Relaxed surfaces of Hf4AlN2 (Cmcm)

Miller indices refer to the conventional cell with roughly a = 3.3 Å, b = 11.2 Å, c = 11.6 Å. A slab's termination, or an adsorbate's site, needn't be the most stable one. Unless it was free, the lattice is the bulk crystal's, which may come from another functional.

A (130) slab (8 Al, 32 Hf and 16 N atoms), relaxed in RPBE:
56
Lattice="7.5407 0 0 0 11.6239 0 0 0 24.0985" pbc="T T F"
Al 7.497 8.718 7.166
Hf 2.658 8.718 7.818
Hf 5.344 7.046 7.919
Hf 5.344 10.39 7.919
N 3.165 6.55 8.11
N 3.165 10.886 8.11
N 6.116 0.719 8.453
N 6.116 5.093 8.453
Hf 0.835 5.9 8.493
Hf 0.835 11.536 8.493
Al 1.706 2.906 8.728
Hf 6.519 2.906 8.832
Hf 3.954 1.222 8.854
Hf 3.954 4.59 8.854
Hf 0.459 8.718 10.067
Al 5.258 8.718 10.077
Hf 3.083 7.041 10.359
Hf 3.083 10.395 10.359
N 0.867 6.517 10.593
N 0.867 10.918 10.593
Hf 6.163 0 10.829
Hf 6.163 5.812 10.829
N 3.915 0.729 11.034
N 3.915 5.083 11.034
Hf 1.724 1.272 11.326
Hf 1.724 4.54 11.326
Hf 4.375 2.906 11.385
Al 7.056 2.906 11.514
Al 3.06 8.718 12.585
Hf 5.741 8.718 12.714
Hf 0.852 7.084 12.773
Hf 0.852 10.352 12.773
N 6.201 6.541 13.064
N 6.201 10.895 13.064
Hf 3.953 0 13.27
Hf 3.953 5.812 13.27
N 1.708 0.706 13.505
N 1.708 5.106 13.505
Hf 7.033 1.229 13.74
Hf 7.033 4.583 13.74
Hf 2.117 2.906 14.031
Al 4.858 2.906 14.022
Hf 6.162 7.034 15.245
Hf 6.162 10.402 15.245
Hf 3.597 8.718 15.266
Al 0.87 8.718 15.37
Hf 1.74 0.088 15.606
Hf 1.74 5.724 15.606
N 4 6.531 15.645
N 4 10.905 15.645
N 6.951 0.738 15.988
N 6.951 5.074 15.988
Hf 4.772 1.234 16.18
Hf 4.772 4.578 16.18
Hf 7.458 2.906 16.28
Al 2.619 2.906 16.933

A (130) slab with CO added as an adsorbate (8 Al, 1 C, 32 Hf, 16 N and 1 O atoms), relaxed in RPBE with the first 28 atoms held:
58
Lattice="7.5407 0 0 0 11.6239 0 0 0 24.0985" pbc="T T F"
Al 7.497 8.718 5.916
Hf 2.658 8.718 6.568
Hf 5.344 7.046 6.669
Hf 5.344 10.39 6.669
N 3.165 6.55 6.86
N 3.165 10.886 6.86
N 6.116 0.719 7.203
N 6.116 5.093 7.203
Hf 0.835 5.9 7.243
Hf 0.835 11.536 7.243
Al 1.706 2.906 7.478
Hf 3.954 1.222 7.604
Hf 6.519 2.906 7.582
Hf 3.954 4.59 7.604
Hf 0.459 8.718 8.817
Al 5.258 8.718 8.827
Hf 3.083 7.041 9.109
Hf 3.083 10.395 9.109
N 0.867 6.517 9.343
N 0.867 10.918 9.343
Hf 6.163 0 9.579
Hf 6.163 5.812 9.579
N 3.915 0.729 9.784
N 3.915 5.083 9.784
Hf 1.724 1.272 10.076
Hf 4.375 2.906 10.135
Hf 1.724 4.54 10.076
Al 7.056 2.906 10.264
Al 3.061 8.72 11.323
Hf 5.744 8.717 11.442
Hf 0.851 7.085 11.516
Hf 0.845 10.356 11.517
N 6.195 6.531 11.805
N 6.192 10.908 11.812
Hf 3.955 5.811 12.014
Hf 3.952 11.62 12.008
N 1.704 0.714 12.263
N 1.701 5.1 12.271
Hf 7.031 1.24 12.51
Hf 7.026 4.575 12.507
Hf 2.134 2.906 12.727
Al 4.849 2.919 12.812
Hf 6.149 7.062 13.957
Hf 3.562 8.714 14.008
Hf 6.144 10.385 13.969
Al 0.853 8.718 14.14
Hf 1.737 0.105 14.366
Hf 1.719 5.715 14.366
N 3.97 6.547 14.374
N 3.985 10.865 14.371
N 6.968 0.699 14.694
N 6.967 5.104 14.688
Hf 4.778 1.209 15.014
Hf 4.794 4.66 15.039
Hf 7.326 2.884 15.155
Al 2.548 2.866 15.574
C 5.202 2.767 16.348
O 5.566 3.853 16.978

A (130) slab with CO added as an adsorbate (8 Al, 1 C, 32 Hf, 16 N and 1 O atoms), relaxed in RPBE with the first 28 atoms held:
58
Lattice="7.5407 0 0 0 11.6239 0 0 0 24.0985" pbc="T T F"
Al 7.497 8.718 5.916
Hf 2.658 8.718 6.568
Hf 5.344 7.046 6.669
Hf 5.344 10.39 6.669
N 3.165 6.55 6.86
N 3.165 10.886 6.86
N 6.116 0.719 7.203
N 6.116 5.093 7.203
Hf 0.835 5.9 7.243
Hf 0.835 11.536 7.243
Al 1.706 2.906 7.478
Hf 3.954 1.222 7.604
Hf 6.519 2.906 7.582
Hf 3.954 4.59 7.604
Hf 0.459 8.718 8.817
Al 5.258 8.718 8.827
Hf 3.083 7.041 9.109
Hf 3.083 10.395 9.109
N 0.867 6.517 9.343
N 0.867 10.918 9.343
Hf 6.163 0 9.579
Hf 6.163 5.812 9.579
N 3.915 0.729 9.784
N 3.915 5.083 9.784
Hf 1.724 1.272 10.076
Hf 4.375 2.906 10.135
Hf 1.724 4.54 10.076
Al 7.056 2.906 10.264
Al 3.062 8.713 11.318
Hf 5.748 8.715 11.443
Hf 0.829 7.089 11.505
Hf 0.854 10.357 11.51
N 6.176 6.527 11.808
N 6.207 10.917 11.801
Hf 3.959 0.019 12.015
Hf 3.931 5.808 11.997
N 1.736 0.738 12.296
N 1.673 5.121 12.279
Hf 7.067 1.26 12.512
Hf 7.019 4.558 12.485
Al 4.863 2.882 12.799
Hf 2.185 2.972 12.976
Hf 6.184 10.351 13.944
Hf 6.109 6.968 13.988
Hf 3.577 8.732 13.98
Al 0.842 8.691 14.09
N 3.996 6.57 14.252
N 4.042 10.884 14.342
Hf 1.694 0.035 14.362
Hf 1.659 5.825 14.387
N 7.003 0.683 14.725
N 6.865 5.082 14.717
Hf 4.891 1.159 14.916
Hf 4.414 4.51 15.018
Hf 7.523 3.033 15.12
C 2.094 3.914 15.483
Al 2.614 2.129 16.08
O 2.666 5.109 16.142
